Relaxed surfaces of Mo2C (Pnnm)

Miller indices refer to the conventional cell with roughly a = 5.2 Å, b = 4.8 Å, c = 3.0 Å. A slab's termination, or an adsorbate's site, needn't be the most stable one. Unless it was free, the lattice is the bulk crystal's, which may come from another functional.

A (011) slab (6 C and 12 Mo atoms), relaxed in RPBE:
18
Lattice="5.273 0 0 0 5.6271 0 0 0 20.9412" pbc="T T F"
Mo 1.764 0.941 7.617
Mo 0.873 3.755 7.617
C 2.739 2.81 7.717
C 5.17 5.624 7.717
Mo 4.431 1.819 8.516
Mo 3.478 4.633 8.516
Mo 1.757 2.642 9.842
Mo 0.879 5.456 9.842
C 0 1.643 10.471
C 2.637 4.457 10.471
Mo 3.516 0.644 11.099
Mo 4.394 3.457 11.099
Mo 0.842 1.467 12.426
Mo 1.795 4.281 12.426
C 2.534 0.476 13.224
C 0.103 3.29 13.224
Mo 3.509 2.345 13.324
Mo 4.4 5.159 13.324

A (011) slab with H added as an adsorbate (6 C, 1 H and 12 Mo atoms), relaxed in RPBE with the first 10 atoms held:
19
Lattice="5.273 0 0 0 5.6271 0 0 0 20.9412" pbc="T T F"
Mo 1.764 0.941 6.367
Mo 0.873 3.755 6.367
C 2.739 2.81 6.467
C 5.17 5.624 6.467
Mo 4.431 1.819 7.266
Mo 3.478 4.633 7.266
Mo 1.757 2.642 8.592
Mo 0.879 5.456 8.592
C 0 1.643 9.221
C 2.637 4.457 9.221
Mo 3.504 0.645 9.836
Mo 4.41 3.461 9.839
Mo 0.838 1.465 11.169
Mo 1.841 4.288 11.213
C 2.542 0.536 11.925
C 0.112 3.294 11.93
Mo 3.535 2.339 12.11
Mo 4.38 5.136 12.089
H 2.879 3.92 12.941

A (011) slab with H added as an adsorbate (6 C, 1 H and 12 Mo atoms), relaxed in RPBE with the first 10 atoms held:
19
Lattice="5.273 0 0 0 5.6271 0 0 0 20.9412" pbc="T T F"
Mo 1.764 0.941 6.367
Mo 0.873 3.755 6.367
C 2.739 2.81 6.467
C 5.17 5.624 6.467
Mo 4.431 1.819 7.266
Mo 3.478 4.633 7.266
Mo 1.757 2.642 8.592
Mo 0.879 5.456 8.592
C 0 1.643 9.221
C 2.637 4.457 9.221
Mo 3.505 0.648 9.845
Mo 4.408 3.469 9.847
Mo 0.817 1.496 11.164
Mo 1.774 4.304 11.157
C 2.498 0.486 11.919
C 0.093 3.368 11.954
Mo 3.564 2.289 12.138
Mo 4.381 5.21 12.144
H 4.562 1.121 13.315
